Relaxed structures: Mo(110) on YAlO3(001) (orthorhombic perovskite structure)

The metal film is strained to fit the substrate, and the learned potential PET-MAD placed it. DFT then relaxed the substrate's upper half and the film's two nearest planes, with the rest of the film rigid.

The substrate's slab alone (16 Al, 48 O and 16 Y atoms), relaxed in r2SCAN+rVV10:
80
Lattice="5.3105 0 0 0 14.7242 0 0 0 29.1221" pbc="T T F"
O 4.372 0.128 5.5
O 4.373 3.552 5.5
O 4.372 7.49 5.5
O 4.373 10.914 5.5
O 2.663 5.521 6.019
O 2.663 12.883 6.019
Y 0.112 1.84 6.329
Y 5.104 5.521 6.279
Y 0.112 9.202 6.329
Y 5.104 12.883 6.279
O 2.458 1.84 6.543
Al 2.821 3.731 6.464
Al 2.821 7.311 6.464
O 2.458 9.202 6.543
Al 2.821 11.093 6.464
Al 2.821 14.673 6.464
O 1.14 3.955 7.418
O 1.14 7.088 7.418
O 1.14 11.317 7.418
O 1.14 14.45 7.418
O 3.744 3.965 8.01
O 3.743 7.078 8.011
O 3.744 11.327 8.01
O 3.743 14.44 8.011
O 5.176 1.84 8.546
O 5.176 9.202 8.546
Y 2.369 5.521 8.914
Y 2.369 12.883 8.914
Al 0.015 -0.001 8.976
Y 2.899 1.84 9.026
Al 0.015 3.682 8.976
Al 0.015 7.361 8.976
Y 2.899 9.202 9.026
Al 0.015 11.044 8.976
O 0.138 5.521 9.398
O 0.138 12.883 9.398
O 1.557 0.323 10.051
O 1.557 3.358 10.051
O 1.557 7.685 10.051
O 1.557 10.72 10.051
O 4.215 0.342 10.522
O 4.215 3.339 10.522
O 4.215 7.704 10.522
O 4.215 10.701 10.522
O 2.8 5.522 11.151
O 2.8 12.884 11.151
Y 0.246 1.84 11.54
Y 0.246 9.203 11.54
Al 2.672 0.001 11.582
Al 2.671 3.68 11.582
Y 5.027 5.522 11.642
Al 2.672 7.363 11.582
Al 2.671 11.042 11.582
Y 5.027 12.884 11.642
O 2.513 1.841 12.019
O 2.513 9.203 12.019
O 1.092 3.972 12.549
O 1.092 7.072 12.549
O 1.092 11.334 12.549
O 1.092 14.434 12.549
O 3.798 3.957 13.14
O 3.798 7.087 13.14
O 3.798 11.319 13.14
O 3.798 14.449 13.14
O 5.115 1.841 14.016
O 5.115 9.203 14.016
Al 0.169 3.734 14.095
Al 0.169 7.309 14.096
Al 0.169 11.096 14.095
Al 0.169 14.671 14.096
Y 2.77 1.841 14.232
Y 2.77 9.203 14.232
Y 2.454 5.522 14.279
Y 2.454 12.884 14.279
O 0.006 5.522 14.544
O 0.006 12.884 14.544
O 1.72 0.127 15.058
O 1.72 3.554 15.058
O 1.72 7.49 15.058
O 1.72 10.916 15.058

The strained film alone (44 Mo atoms), relaxed in r2SCAN+rVV10:
44
Lattice="5.3105 0 0 0 14.7242 0 0 0 29.1221" pbc="T T F"
Mo 3.706 0.7 17.392
Mo 0.81 2.039 17.392
Mo 3.224 3.377 17.392
Mo 0.327 4.716 17.392
Mo 2.741 6.054 17.392
Mo 5.155 7.393 17.392
Mo 2.258 8.732 17.392
Mo 4.672 10.07 17.392
Mo 1.775 11.409 17.392
Mo 4.189 12.747 17.392
Mo 1.292 14.086 17.392
Mo 5.153 0.033 19.507
Mo 2.256 1.371 19.507
Mo 4.67 2.71 19.507
Mo 1.773 4.048 19.507
Mo 4.187 5.387 19.507
Mo 1.291 6.725 19.507
Mo 3.704 8.064 19.507
Mo 0.808 9.403 19.507
Mo 3.222 10.741 19.507
Mo 0.325 12.08 19.507
Mo 2.739 13.418 19.507
Mo 3.704 0.702 21.74
Mo 0.808 2.041 21.74
Mo 3.221 3.379 21.74
Mo 0.325 4.718 21.74
Mo 2.739 6.056 21.74
Mo 5.153 7.395 21.74
Mo 2.256 8.733 21.74
Mo 4.67 10.072 21.74
Mo 1.773 11.411 21.74
Mo 4.187 12.749 21.74
Mo 1.29 14.088 21.74
Mo 5.153 0.033 23.963
Mo 2.256 1.371 23.963
Mo 4.67 2.71 23.963
Mo 1.773 4.048 23.963
Mo 4.187 5.387 23.963
Mo 1.29 6.726 23.963
Mo 3.704 8.064 23.963
Mo 0.808 9.403 23.963
Mo 3.221 10.741 23.963
Mo 0.325 12.08 23.963
Mo 2.739 13.418 23.963
